Relaxed structures from a DFT study of the reaction F* + SiF3* → SiF4 (ligand's removal by a reducing agent's fragment; following SiF4 → SiF3* + F*; the grafted Si is bonded to three Ru of the surface) on bare Ru(0001)

They can include metastable forms and reference structures, such as a clean host or a free molecule. Learned potentials proposed many of the starting structures, and made any amorphous part.

A slab (F4Ru64Si), relaxed in r2SCAN+rVV10 with the first 32 atoms held:
69
Lattice="10.788 0 0 -5.394 9.3427 0 0 0 22.5" pbc="T T F"
Ru 0 1.557 6
Ru 2.697 1.557 6
Ru 5.394 1.557 6
Ru 8.091 1.557 6
Ru -1.348 3.893 6
Ru 1.349 3.893 6
Ru 4.046 3.893 6
Ru 6.743 3.893 6
Ru -2.697 6.229 6
Ru 0 6.229 6
Ru 2.697 6.229 6
Ru 5.394 6.229 6
Ru -4.045 8.564 6
Ru -1.348 8.564 6
Ru 1.349 8.564 6
Ru 4.046 8.564 6
Ru 1.349 0.779 8.126
Ru 4.045 0.779 8.126
Ru 6.743 0.779 8.126
Ru 9.44 0.779 8.126
Ru 0 3.114 8.126
Ru 2.697 3.114 8.126
Ru 5.394 3.114 8.126
Ru 8.091 3.114 8.126
Ru -1.348 5.45 8.126
Ru 1.349 5.45 8.126
Ru 4.046 5.45 8.126
Ru 6.743 5.45 8.126
Ru -2.697 7.786 8.126
Ru 0 7.786 8.126
Ru 2.697 7.786 8.126
Ru 5.394 7.786 8.126
Ru 5.389 1.565 10.245
Ru -1.352 3.882 10.226
Ru -1.354 8.564 10.242
Ru 1.355 8.566 10.247
Ru 0.001 1.554 10.265
Ru 2.691 1.561 10.267
Ru 8.085 1.557 10.276
Ru 1.347 3.898 10.255
Ru 4.043 3.892 10.254
Ru 6.744 3.895 10.255
Ru -2.701 6.23 10.252
Ru 0.005 6.228 10.255
Ru 2.695 6.231 10.259
Ru 5.393 6.23 10.257
Ru -4.051 8.573 10.261
Ru 4.045 8.564 10.261
Ru 1.324 0.803 12.305
Ru 4.06 0.782 12.3
Ru 6.721 0.776 12.308
Ru 9.448 0.783 12.304
Ru -0.006 3.118 12.301
Ru 2.686 3.126 12.304
Ru 5.391 3.15 12.296
Ru 8.096 3.119 12.303
Ru -1.356 5.443 12.324
Ru 1.354 5.444 12.304
Ru 6.711 5.437 12.306
Ru 4.043 5.454 12.304
Ru -2.729 7.79 12.319
Ru 0.022 7.814 12.294
Ru 2.727 7.771 12.301
Ru 5.374 7.789 12.302
F -0.025 9.311 13.931
Si -1.802 6.052 14.547
F -2.461 7.568 14.624
F -2.904 5.211 15.337
F -0.589 6.169 15.563

A slab (F4Ru64Si), relaxed in r2SCAN+rVV10 with the first 32 atoms held:
69
Lattice="10.788 0 0 -5.394 9.3427 0 0 0 22.5" pbc="T T F"
Ru 0 1.557 6
Ru 2.697 1.557 6
Ru 5.394 1.557 6
Ru 8.091 1.557 6
Ru -1.348 3.893 6
Ru 1.349 3.893 6
Ru 4.046 3.893 6
Ru 6.743 3.893 6
Ru -2.697 6.229 6
Ru 0 6.229 6
Ru 2.697 6.229 6
Ru 5.394 6.229 6
Ru -4.045 8.564 6
Ru -1.348 8.564 6
Ru 1.349 8.564 6
Ru 4.046 8.564 6
Ru 1.349 0.779 8.126
Ru 4.045 0.779 8.126
Ru 6.743 0.779 8.126
Ru 9.44 0.779 8.126
Ru 0 3.114 8.126
Ru 2.697 3.114 8.126
Ru 5.394 3.114 8.126
Ru 8.091 3.114 8.126
Ru -1.348 5.45 8.126
Ru 1.349 5.45 8.126
Ru 4.046 5.45 8.126
Ru 6.743 5.45 8.126
Ru -2.697 7.786 8.126
Ru 0 7.786 8.126
Ru 2.697 7.786 8.126
Ru 5.394 7.786 8.126
Ru 5.392 1.567 10.249
Ru -4.055 8.573 10.225
Ru -1.35 8.567 10.222
Ru 1.357 8.562 10.247
Ru -0.002 1.561 10.261
Ru 2.692 1.556 10.268
Ru 8.091 1.564 10.274
Ru -1.351 3.892 10.264
Ru 1.349 3.894 10.255
Ru 4.044 3.89 10.251
Ru 6.74 3.889 10.263
Ru -2.698 6.23 10.26
Ru -0.002 6.227 10.273
Ru 2.693 6.228 10.257
Ru 5.393 6.232 10.253
Ru 4.038 8.564 10.259
Ru 1.336 0.778 12.301
Ru 4.056 0.766 12.303
Ru 6.724 0.775 12.31
Ru 9.449 0.784 12.302
Ru 0.005 3.099 12.303
Ru 2.688 3.126 12.305
Ru 5.382 3.133 12.296
Ru 8.095 3.098 12.302
Ru -1.326 5.426 12.326
Ru 1.367 5.436 12.298
Ru 6.709 5.429 12.324
Ru 4.032 5.451 12.296
Ru -2.72 7.78 12.322
Ru 0.011 7.821 12.294
Ru 2.727 7.766 12.3
Ru 5.376 7.802 12.294
F 0.04 9.331 13.939
Si -2.706 6.862 14.471
F -1.458 5.829 14.725
F 6.849 5.814 14.73
F -2.709 7.748 15.78

A slab (F4Ru64Si), relaxed in r2SCAN+rVV10 with the first 32 atoms held:
69
Lattice="10.788 0 0 -5.394 9.3427 0 0 0 22.5" pbc="T T F"
Ru 0 1.557 6
Ru 2.697 1.557 6
Ru 5.394 1.557 6
Ru 8.091 1.557 6
Ru -1.348 3.893 6
Ru 1.348 3.893 6
Ru 4.045 3.893 6
Ru 6.743 3.893 6
Ru -2.697 6.228 6
Ru 0 6.228 6
Ru 2.697 6.228 6
Ru 5.394 6.228 6
Ru -4.045 8.564 6
Ru -1.348 8.564 6
Ru 1.348 8.564 6
Ru 4.045 8.564 6
Ru 1.348 0.779 8.126
Ru 4.045 0.779 8.126
Ru 6.743 0.779 8.126
Ru 9.44 0.779 8.126
Ru 0 3.114 8.126
Ru 2.697 3.114 8.126
Ru 5.394 3.114 8.126
Ru 8.091 3.114 8.126
Ru -1.348 5.45 8.126
Ru 1.348 5.45 8.126
Ru 4.045 5.45 8.126
Ru 6.743 5.45 8.126
Ru -2.697 7.786 8.126
Ru 0 7.786 8.126
Ru 2.697 7.786 8.126
Ru 5.394 7.786 8.126
Ru -1.354 3.889 10.246
Ru 1.349 3.89 10.244
Ru -0.007 6.237 10.247
Ru 5.403 6.235 10.225
Ru -0.003 1.555 10.267
Ru 2.689 1.552 10.262
Ru 5.391 1.56 10.256
Ru 8.09 1.558 10.254
Ru 4.044 3.892 10.252
Ru 6.738 3.897 10.255
Ru -2.697 6.228 10.277
Ru 2.692 6.237 10.255
Ru -4.046 8.571 10.264
Ru -1.35 8.568 10.261
Ru 1.346 8.565 10.258
Ru 4.04 8.564 10.256
Ru 1.338 0.753 12.304
Ru 4.048 0.765 12.302
Ru 6.736 0.782 12.305
Ru 9.431 0.77 12.303
Ru -0.014 3.134 12.302
Ru 2.708 3.089 12.321
Ru 5.416 3.101 12.305
Ru 8.058 3.099 12.297
Ru -1.341 5.44 12.306
Ru 1.309 5.462 12.294
Ru 4.051 5.454 12.322
Ru 6.731 5.456 12.303
Ru -2.708 7.798 12.305
Ru -0.004 7.822 12.3
Ru 2.696 7.8 12.305
Ru 5.391 7.783 12.301
F 0.045 4.652 13.932
F 2.774 3.437 14.623
Si 3.715 4.797 14.551
F 4.988 4.324 15.385
F 2.942 5.78 15.529

A slab (F4Ru64Si), relaxed in r2SCAN+rVV10 with the first 32 atoms held:
69
Lattice="10.788 0 0 -5.394 9.3427 0 0 0 22.5" pbc="T T F"
Ru 0 1.557 6
Ru 2.697 1.557 6
Ru 5.394 1.557 6
Ru 8.091 1.557 6
Ru -1.348 3.893 6
Ru 1.349 3.893 6
Ru 4.046 3.893 6
Ru 6.743 3.893 6
Ru -2.697 6.229 6
Ru 0 6.229 6
Ru 2.697 6.229 6
Ru 5.394 6.229 6
Ru -4.045 8.564 6
Ru -1.348 8.564 6
Ru 1.349 8.564 6
Ru 4.046 8.564 6
Ru 1.349 0.779 8.126
Ru 4.045 0.779 8.126
Ru 6.743 0.779 8.126
Ru 9.44 0.779 8.126
Ru 0 3.114 8.126
Ru 2.697 3.114 8.126
Ru 5.394 3.114 8.126
Ru 8.091 3.114 8.126
Ru -1.348 5.45 8.126
Ru 1.349 5.45 8.126
Ru 4.046 5.45 8.126
Ru 6.743 5.45 8.126
Ru -2.697 7.786 8.126
Ru 0 7.786 8.126
Ru 2.697 7.786 8.126
Ru 5.394 7.786 8.126
Ru 5.389 1.568 10.246
Ru -1.353 3.886 10.228
Ru 0.007 6.229 10.249
Ru -1.354 8.563 10.242
Ru 1.354 8.568 10.247
Ru 0 1.555 10.263
Ru 2.69 1.561 10.266
Ru 8.085 1.557 10.274
Ru 1.347 3.898 10.254
Ru 4.043 3.894 10.25
Ru 6.743 3.893 10.258
Ru -2.699 6.23 10.261
Ru 2.696 6.23 10.26
Ru 5.39 6.23 10.261
Ru -4.051 8.571 10.26
Ru 4.046 8.564 10.262
Ru 1.323 0.8 12.302
Ru 4.06 0.781 12.297
Ru 6.72 0.779 12.308
Ru 9.449 0.784 12.303
Ru -0.009 3.12 12.301
Ru 2.686 3.127 12.302
Ru 5.384 3.14 12.292
Ru 8.099 3.106 12.299
Ru -1.35 5.44 12.331
Ru 1.35 5.441 12.302
Ru 6.706 5.435 12.325
Ru 4.028 5.454 12.303
Ru -2.723 7.812 12.317
Ru 0.018 7.811 12.293
Ru 2.726 7.77 12.299
Ru 5.367 7.798 12.302
F -0.021 9.317 13.932
Si -2.141 5.96 14.468
F -2.45 7.567 14.653
F 7.142 5.395 14.767
F -1.353 5.603 15.791
